Relaxed structures from a DFT study of the etch step (*Si)2(*SiH)SiF + HF(g) → (*Si)2SiF2 + *SiH2 (HF breaking the Si-Si dimer bond; biaxially strained by +2%) on Si(100)-(2×1), with one H on each dimer atom

They can include metastable forms, forms that only their symmetry keeps from distorting, and reference structures, such as a clean host or a free molecule. Many lattices were held, and may come from another functional. Learned potentials proposed many of the starting structures, and made any amorphous part.

A slab (2 F, 24 H and 56 Si atoms), relaxed in r2SCAN+rVV10 with the first 32 atoms held:
82
Lattice="11.089 0 0 0 11.089 0 0 0 25" pbc="T T F"
H 0.822 0.822 6.005
H 6.364 0.82 6
H 1.95 1.95 6.005
H 7.497 1.953 6
H 3.594 3.594 6.005
H 9.136 3.592 6
H 4.723 4.723 6.005
H 10.269 4.725 6
H 0.82 6.364 6
H 6.366 6.366 6.005
H 1.953 7.497 6
H 7.495 7.495 6.005
H 3.592 9.136 6
H 9.139 9.139 6.005
H 4.725 10.269 6
H 10.267 10.267 6.005
Si 0 0 6.928
Si 5.545 0 6.928
Si 2.772 2.772 6.928
Si 8.317 2.772 6.928
Si 0 5.545 6.928
Si 5.545 5.545 6.928
Si 2.772 8.317 6.928
Si 8.317 8.317 6.928
Si 4.158 1.386 8.287
Si 9.703 1.386 8.287
Si 1.386 4.158 8.287
Si 6.931 4.158 8.287
Si 4.158 6.931 8.287
Si 9.703 6.931 8.287
Si 1.386 9.703 8.287
Si 6.931 9.703 8.287
Si 8.293 0.023 9.62
Si 5.569 2.748 9.62
Si 11.067 2.796 9.618
Si 8.338 5.522 9.619
Si 2.749 5.568 9.62
Si 0.024 8.293 9.619
Si 5.52 8.342 9.618
Si 2.796 11.068 9.619
Si 1.387 1.389 10.867
Si 4.158 4.156 10.866
Si 6.928 6.933 10.865
Si 9.704 9.702 10.864
Si 6.931 1.385 11.047
Si 9.704 4.159 11.04
Si 1.388 6.932 11.046
Si 4.159 9.707 11.043
Si 2.779 2.768 12.162
Si 5.545 5.54 12.153
Si 8.318 8.316 12.153
Si 0.002 11.087 12.151
Si 8.325 2.77 12.423
Si 11.086 5.545 12.426
Si 2.769 8.328 12.425
Si 5.545 11.087 12.433
Si 9.796 1.299 13.632
Si 1.457 4.065 13.639
Si 6.856 4.242 13.629
Si 4.25 6.866 13.632
Si 9.619 7.019 13.637
Si 7.022 9.616 13.638
Si 1.303 9.799 13.641
Si 4.072 1.463 13.651
Si 0.525 2.234 14.842
Si 5.038 3.29 14.816
Si 3.328 5 14.764
Si 7.791 6.071 14.823
Si 6.087 7.784 14.829
Si 10.563 8.849 14.823
Si 8.854 10.559 14.822
Si 2.24 0.532 14.851
H 2.595 0.154 16.247
H 0.123 2.6 16.228
H 5.38 2.984 16.234
H 8.146 5.712 16.228
H 5.723 8.137 16.232
H 10.915 8.492 16.229
H 8.498 10.915 16.227
F 2.943 5.365 16.324
H 2.73 3.873 17.198
F 2.683 2.946 17.302

A slab (2 F, 24 H and 56 Si atoms), relaxed in r2SCAN+rVV10 with the first 32 atoms held:
82
Lattice="11.089 0 0 0 11.089 0 0 0 25" pbc="T T F"
H 0.822 0.822 6.005
H 6.364 0.82 6
H 1.95 1.95 6.005
H 7.497 1.953 6
H 3.594 3.594 6.005
H 9.136 3.592 6
H 4.723 4.723 6.005
H 10.269 4.725 6
H 0.82 6.364 6
H 6.366 6.366 6.005
H 1.953 7.497 6
H 7.495 7.495 6.005
H 3.592 9.136 6
H 9.139 9.139 6.005
H 4.725 10.269 6
H 10.267 10.267 6.005
Si 0 0 6.928
Si 5.545 0 6.928
Si 2.772 2.772 6.928
Si 8.317 2.772 6.928
Si 0 5.545 6.928
Si 5.545 5.545 6.928
Si 2.772 8.317 6.928
Si 8.317 8.317 6.928
Si 4.158 1.386 8.287
Si 9.703 1.386 8.287
Si 1.386 4.158 8.287
Si 6.931 4.158 8.287
Si 4.158 6.931 8.287
Si 9.703 6.931 8.287
Si 1.386 9.703 8.287
Si 6.931 9.703 8.287
Si 8.294 0.024 9.619
Si 5.569 2.749 9.62
Si 11.064 2.797 9.618
Si 8.337 5.521 9.619
Si 2.749 5.568 9.62
Si 0.024 8.294 9.619
Si 5.52 8.338 9.618
Si 2.795 11.067 9.619
Si 1.385 1.389 10.864
Si 4.161 4.16 10.866
Si 6.928 6.93 10.867
Si 9.703 9.702 10.863
Si 6.932 1.387 11.046
Si 9.7 4.158 11.043
Si 1.386 6.93 11.046
Si 4.158 9.702 11.041
Si 0.001 -0.001 12.151
Si 2.777 2.771 12.154
Si 5.548 5.538 12.163
Si 8.318 8.315 12.152
Si 8.32 2.773 12.432
Si 11.08 5.55 12.426
Si 2.772 8.32 12.428
Si 5.548 11.082 12.423
Si 9.79 1.296 13.636
Si 4.076 1.461 13.629
Si 1.452 4.067 13.632
Si 4.252 6.86 13.642
Si 9.608 7.015 13.642
Si 7.017 9.61 13.632
Si 1.298 9.789 13.636
Si 6.855 4.245 13.651
Si 2.246 0.527 14.823
Si 0.532 2.231 14.828
Si 5.029 3.277 14.817
Si 3.319 4.987 14.766
Si 6.084 7.791 14.844
Si 10.556 8.846 14.823
Si 8.846 10.555 14.821
Si 7.786 6.077 14.851
H 2.604 0.172 16.227
H 0.178 2.594 16.231
H 5.335 2.935 16.235
H 8.164 5.721 16.247
H 5.718 8.191 16.23
H 10.914 8.493 16.228
H 8.489 10.913 16.225
F 2.952 5.365 16.328
H 4.439 5.577 17.213
F 5.365 5.628 17.331

A slab (2 F, 24 H and 56 Si atoms), relaxed in r2SCAN+rVV10 with the first 32 atoms held:
82
Lattice="11.089 0 0 0 11.089 0 0 0 25" pbc="T T F"
H 0.822 0.822 6.005
H 6.364 0.82 6
H 1.95 1.95 6.005
H 7.497 1.953 6
H 3.594 3.594 6.005
H 9.136 3.592 6
H 4.723 4.723 6.005
H 10.269 4.725 6
H 0.82 6.364 6
H 6.366 6.366 6.005
H 1.953 7.497 6
H 7.495 7.495 6.005
H 3.592 9.136 6
H 9.139 9.139 6.005
H 4.725 10.269 6
H 10.267 10.267 6.005
Si 0 0 6.928
Si 5.545 0 6.928
Si 2.772 2.772 6.928
Si 8.317 2.772 6.928
Si 0 5.545 6.928
Si 5.545 5.545 6.928
Si 2.772 8.317 6.928
Si 8.317 8.317 6.928
Si 4.158 1.386 8.287
Si 9.703 1.386 8.287
Si 1.386 4.158 8.287
Si 6.931 4.158 8.287
Si 4.158 6.931 8.287
Si 9.703 6.931 8.287
Si 1.386 9.703 8.287
Si 6.931 9.703 8.287
Si 8.293 0.024 9.619
Si 5.568 2.748 9.619
Si 11.067 2.796 9.62
Si 8.339 5.521 9.619
Si 2.749 5.567 9.619
Si 0.024 8.292 9.618
Si 5.52 8.341 9.619
Si 2.795 11.069 9.62
Si 1.39 1.392 10.871
Si 4.159 4.158 10.863
Si 6.928 6.931 10.865
Si 9.703 9.701 10.862
Si 6.93 1.386 11.045
Si 9.703 4.158 11.044
Si 1.386 6.929 11.044
Si 4.158 9.706 11.044
Si 0 11.088 12.149
Si 2.779 2.778 12.166
Si 5.544 5.539 12.152
Si 8.317 8.316 12.153
Si 8.317 2.772 12.425
Si 11.088 5.544 12.43
Si 2.775 8.315 12.424
Si 5.545 11.087 12.432
Si 9.786 1.296 13.629
Si 4.084 1.477 13.648
Si 6.845 4.239 13.634
Si 4.245 6.847 13.634
Si 9.614 7.015 13.637
Si 7.017 9.613 13.638
Si 1.293 9.776 13.631
Si 1.466 4.077 13.651
Si 2.227 0.532 14.793
Si 0.518 2.24 14.823
Si 5.031 3.301 14.843
Si 3.312 5.012 14.827
Si 7.785 6.07 14.823
Si 6.078 7.78 14.824
Si 10.552 8.844 14.828
Si 8.847 10.557 14.823
H 2.574 0.167 16.213
H 0.154 2.573 16.229
H 5.418 2.958 16.239
H 8.142 5.713 16.228
H 5.718 8.139 16.227
H 10.916 8.491 16.231
H 8.493 10.918 16.227
F 2.923 5.46 16.324
H 2.752 1.719 17.155
F 2.864 2.631 17.299

A slab (2 F, 24 H and 56 Si atoms), relaxed in r2SCAN+rVV10 with the first 32 atoms held:
82
Lattice="11.089 0 0 0 11.089 0 0 0 25" pbc="T T F"
H 0.822 0.822 6.005
H 6.364 0.82 6
H 1.95 1.95 6.005
H 7.497 1.953 6
H 3.594 3.594 6.005
H 9.136 3.592 6
H 4.723 4.723 6.005
H 10.269 4.725 6
H 0.82 6.364 6
H 6.366 6.366 6.005
H 1.953 7.497 6
H 7.495 7.495 6.005
H 3.592 9.136 6
H 9.139 9.139 6.005
H 4.725 10.269 6
H 10.267 10.267 6.005
Si 0 0 6.928
Si 5.545 0 6.928
Si 2.772 2.772 6.928
Si 8.317 2.772 6.928
Si 0 5.545 6.928
Si 5.545 5.545 6.928
Si 2.772 8.317 6.928
Si 8.317 8.317 6.928
Si 4.158 1.386 8.287
Si 9.703 1.386 8.287
Si 1.386 4.158 8.287
Si 6.931 4.158 8.287
Si 4.158 6.931 8.287
Si 9.703 6.931 8.287
Si 1.386 9.703 8.287
Si 6.931 9.703 8.287
Si 8.294 0.023 9.62
Si 5.57 2.746 9.619
Si 11.065 2.797 9.62
Si 8.338 5.522 9.618
Si 2.748 5.569 9.62
Si 0.023 8.294 9.619
Si 5.519 8.341 9.619
Si 2.794 11.069 9.619
Si 1.385 1.388 10.869
Si 4.159 4.157 10.861
Si 6.93 6.932 10.864
Si 9.705 9.704 10.867
Si 6.931 1.384 11.047
Si 9.7 4.159 11.043
Si 1.387 6.934 11.045
Si 4.154 9.706 11.043
Si 5.547 5.538 12.149
Si 2.779 2.772 12.157
Si 8.316 8.317 12.154
Si 0.006 11.084 12.16
Si 8.32 2.77 12.43
Si 11.081 5.551 12.424
Si 2.766 8.327 12.429
Si 5.543 11.085 12.43
Si 9.79 1.297 13.636
Si 4.07 1.464 13.643
Si 1.453 4.069 13.631
Si 6.85 4.243 13.636
Si 4.251 6.862 13.619
Si 9.615 7.022 13.64
Si 7.015 9.614 13.638
Si 1.298 9.786 13.655
Si 2.242 0.525 14.84
Si 0.532 2.233 14.83
Si 5.024 3.292 14.821
Si 3.317 5.005 14.758
Si 7.786 6.075 14.825
Si 6.078 7.782 14.828
Si 10.553 8.849 14.838
Si 8.845 10.557 14.824
H 2.601 0.181 16.245
H 0.173 2.604 16.229
H 5.347 2.975 16.243
H 8.143 5.715 16.229
F 2.634 8.078 16.243
H 5.715 8.132 16.231
H 10.885 8.494 16.246
H 8.483 10.919 16.227
F 2.92 5.463 16.294
H 2.701 7.164 16.435

A slab (2 F, 24 H and 56 Si atoms), relaxed in r2SCAN+rVV10 with the first 32 atoms held:
82
Lattice="11.089 0 0 0 11.089 0 0 0 25" pbc="T T F"
H 0.822 0.822 6.006
H 6.364 0.82 6
H 1.95 1.95 6.006
H 7.497 1.953 6
H 3.594 3.594 6.006
H 9.136 3.592 6
H 4.723 4.723 6.006
H 10.269 4.725 6
H 0.82 6.364 6
H 6.366 6.366 6.006
H 1.953 7.497 6
H 7.495 7.495 6.006
H 3.592 9.136 6
H 9.139 9.139 6.006
H 4.725 10.269 6
H 10.267 10.267 6.006
Si 0 0 6.928
Si 5.544 0 6.928
Si 2.772 2.772 6.928
Si 8.317 2.772 6.928
Si 0 5.544 6.928
Si 5.544 5.544 6.928
Si 2.772 8.317 6.928
Si 8.317 8.317 6.928
Si 4.158 1.386 8.287
Si 9.703 1.386 8.287
Si 1.386 4.158 8.287
Si 6.931 4.158 8.287
Si 4.158 6.931 8.287
Si 9.703 6.931 8.287
Si 1.386 9.703 8.287
Si 6.931 9.703 8.287
Si 8.295 0.023 9.619
Si 5.57 2.747 9.622
Si 11.085 2.79 9.621
Si 8.323 5.527 9.619
Si 2.748 5.569 9.621
Si 0.022 8.295 9.618
Si 5.527 8.321 9.621
Si 2.79 11.083 9.619
Si 1.413 1.409 10.909
Si 4.159 4.159 10.868
Si 6.908 6.904 10.909
Si 9.703 9.703 10.866
Si 6.934 1.384 11.045
Si 9.704 4.16 11.002
Si 1.383 6.934 11.043
Si 4.158 9.703 11.001
Si 0.005 0.004 12.154
Si 2.819 2.807 12.222
Si 5.511 5.498 12.222
Si 8.314 8.312 12.156
Si 8.349 2.784 12.395
Si 11.054 5.545 12.396
Si 2.772 8.353 12.395
Si 5.534 11.058 12.394
Si 9.788 1.302 13.627
Si 1.409 4.083 13.632
Si 4.234 6.908 13.632
Si 9.614 7.02 13.64
Si 7.015 9.618 13.628
Si 1.295 9.791 13.638
Si 4.108 1.426 13.651
Si 6.89 4.208 13.654
Si 2.244 0.524 14.832
Si 0.522 2.23 14.835
Si 7.792 6.072 14.834
Si 6.087 7.795 14.835
Si 10.552 8.854 14.827
Si 8.846 10.56 14.809
Si 5.673 2.641 14.949
Si 2.696 5.622 14.879
H 6.685 1.629 15.377
F 1.649 6.668 15.511
H 2.584 0.168 16.241
H 0.165 2.586 16.239
H 5.09 3.223 16.181
F 3.377 4.941 16.156
H 8.147 5.732 16.243
H 5.728 8.152 16.238
H 10.877 8.53 16.243
H 8.493 10.914 16.215
